Relaxed surfaces of CZr2N3Hf2 (R-3m)

Miller indices refer to the conventional cell with roughly a = 3.2 Å, c = 31.7 Å. A slab's termination, or an adsorbate's site, needn't be the most stable one. Unless it was free, the lattice is the bulk crystal's, which may come from another functional.

A (01-18) slab (5 C, 10 Hf, 15 N and 10 Zr atoms), relaxed in r2SCAN:
40
Lattice="3.2415 0 0 0 12.9802 0 0 0 24.2001" pbc="T T F"
N 1.621 1.654 7.464
N 1.621 4.862 7.52
C 1.621 8.136 7.489
N 1.621 11.356 7.487
Zr 0 0.023 7.648
Zr 0 3.236 7.633
Hf 0 6.514 7.605
Hf 0 9.74 7.624
N 0 0.009 9.83
Zr 1.621 1.6 9.82
N 0 3.27 9.785
Hf 1.621 4.905 9.849
C 0 6.503 9.786
Hf 1.621 8.098 9.822
N 0 9.737 9.766
Zr 1.621 11.407 9.82
N 1.621 1.649 12.125
Hf 0 3.278 12.114
C 1.621 4.885 12.1
Hf 0 6.492 12.086
N 1.621 8.121 12.075
Zr 0 9.772 12.11
N 1.621 11.375 12.1
Zr 0 12.979 12.09
N 0 0.034 14.434
Hf 1.621 1.672 14.378
C 0 3.267 14.414
Hf 1.621 4.865 14.351
N 0 6.501 14.415
Zr 1.621 8.17 14.38
N 0 9.761 14.37
Zr 1.621 11.343 14.38
Hf 0 0.031 16.576
Hf 0 3.256 16.595
Zr 0 6.535 16.567
Zr 0 9.748 16.552
C 1.621 1.634 16.711
N 1.621 4.909 16.68
N 1.621 8.116 16.736
N 1.621 11.394 16.713

A (0 1 -1 11) slab (12 C, 24 Hf, 36 N and 24 Zr atoms), relaxed in r2SCAN:
96
Lattice="6.483 0 0 1.6208 14.7782 0 0 0 27.0859" pbc="T T F"
N 6.485 11.792 7.618
Zr 1.572 13.114 7.872
Zr 4.913 13.115 7.878
N 3.242 14.707 8.013
N 6.484 14.696 8.042
Hf 3.232 1.493 8.375
Hf 6.494 1.492 8.378
C 1.622 3.093 8.518
C 4.862 3.095 8.515
Hf 3.243 4.635 8.885
Hf 6.483 4.638 8.885
N 1.62 6.23 8.983
N 4.865 6.23 8.983
Zr 3.242 7.799 9.384
Zr 6.482 7.804 9.384
N 1.627 9.417 9.491
N 4.857 9.419 9.491
Zr 6.484 10.953 9.552
Zr 3.242 10.935 9.737
N 1.609 12.659 9.978
N 4.875 12.658 9.979
Hf 3.241 14.289 10.312
Hf 6.485 14.292 10.323
C 3.24 1.106 10.527
C 6.485 1.109 10.524
Hf 1.623 2.671 10.815
Hf 4.862 2.672 10.813
N 3.242 4.297 11.003
N 6.483 4.3 11.004
Zr 1.627 5.932 11.306
Zr 4.856 5.934 11.308
N 3.241 7.518 11.537
N 6.484 7.505 11.539
Zr 1.616 9.092 11.789
Zr 4.867 9.089 11.787
N 3.244 10.72 12
N 6.482 10.711 11.977
Hf 1.617 12.323 12.277
Hf 4.866 12.322 12.269
C 3.241 13.902 12.547
C 6.484 13.908 12.565
Hf 3.241 0.714 12.777
Hf 6.484 0.715 12.763
N 1.618 2.325 13.037
N 4.864 2.326 13.038
Zr 3.242 3.963 13.321
Zr 6.483 3.955 13.321
N 1.612 5.548 13.544
N 4.871 5.546 13.542
Zr 3.241 7.132 13.765
Zr 6.483 7.14 13.765
N 1.619 8.769 14.048
N 4.865 8.77 14.049
Hf 3.242 10.381 14.308
Hf 6.482 10.379 14.323
C 1.62 11.965 14.521
C 4.862 11.971 14.539
Hf 6.487 13.55 14.809
Hf 3.237 13.551 14.817
N 3.24 0.375 15.086
N 6.484 0.383 15.109
Zr 1.616 2.006 15.299
Zr 4.867 2.003 15.297
N 3.242 3.577 15.549
N 6.482 3.59 15.547
Zr 1.627 5.161 15.778
Zr 4.856 5.163 15.78
N 3.241 6.797 16.083
N 6.483 6.795 16.082
Hf 1.621 8.423 16.273
Hf 4.86 8.424 16.271
C 3.243 9.988 16.559
C 6.481 9.986 16.562
Hf 1.619 11.581 16.763
Hf 4.862 11.584 16.774
N 3.229 13.215 17.107
N 6.495 13.214 17.108
Zr 3.241 0.159 17.349
Zr 6.482 0.142 17.534
N 1.626 1.676 17.595
N 4.856 1.678 17.595
Zr 3.241 3.296 17.702
Zr 6.484 3.291 17.702
N 1.618 4.865 18.102
N 4.863 4.864 18.103
Hf 3.24 6.459 18.201
Hf 6.483 6.456 18.201
C 1.621 8 18.571
C 4.861 8.001 18.568
Hf 3.251 9.602 18.711
Hf 6.472 9.603 18.708
N 1.62 11.177 19.044
N 4.861 11.166 19.073
Zr 3.191 12.758 19.208
Zr 6.532 12.759 19.214
N 1.619 14.081 19.468

A (01-15) slab (8 C, 16 Hf, 24 N and 16 Zr atoms), relaxed in r2SCAN:
64
Lattice="6.483 0 0 1.6208 11.5903 0 0 0 25.2734" pbc="T T F"
N 4.859 2.609 7.625
Zr 3.294 1.288 7.933
Zr 6.429 1.288 7.933
N 3.241 11.289 8.163
N 6.481 11.301 8.161
Hf 1.631 9.774 8.619
Hf 4.851 9.776 8.619
C 3.241 8.208 8.794
C 6.483 8.211 8.801
Hf 1.62 6.666 9.203
Hf 4.863 6.672 9.202
N 3.235 5.064 9.426
N 6.488 5.068 9.423
Zr 4.863 3.511 9.523
Zr 1.62 3.518 9.731
N 3.254 1.871 10.024
N 6.47 1.874 10.023
Zr 1.617 0.27 10.411
Zr 4.864 0.274 10.424
N 1.62 10.217 10.715
N 4.862 10.219 10.714
Hf 3.241 8.638 11.093
Hf 6.484 8.636 11.1
C 1.62 7.061 11.333
C 4.862 7.066 11.334
Hf 3.249 5.495 11.699
Hf 6.475 5.487 11.697
N 1.621 3.879 11.931
N 4.862 3.88 11.921
Zr 3.252 2.269 12.265
Zr 6.473 2.264 12.264
N 1.625 0.701 12.621
N 4.858 0.691 12.652
Zr 1.631 10.718 13.01
Zr 4.852 10.713 13.008
N 6.482 9.103 13.342
N 3.242 9.102 13.353
Hf 1.629 7.494 13.576
Hf 4.855 7.487 13.575
C 3.241 5.915 13.939
C 6.483 5.92 13.941
Hf 1.62 4.345 14.173
Hf 4.863 4.344 14.18
N 3.241 2.763 14.559
N 6.484 2.765 14.558
Zr 1.619 1.117 14.849
Zr 4.866 1.122 14.863
N 1.634 11.108 15.25
N 4.85 11.111 15.249
Zr 6.483 9.464 15.542
N 4.868 7.918 15.847
Zr 3.241 9.47 15.751
N 1.616 7.914 15.85
Hf 3.241 6.31 16.072
Hf 6.484 6.316 16.07
C 1.621 4.771 16.473
C 4.863 4.774 16.479
Hf 3.253 3.205 16.654
Hf 6.472 3.207 16.655
N 1.623 1.68 17.113
N 4.863 1.693 17.11
Zr 0.054 0.104 17.34
Zr 3.189 0.103 17.341
N 3.244 10.373 17.648
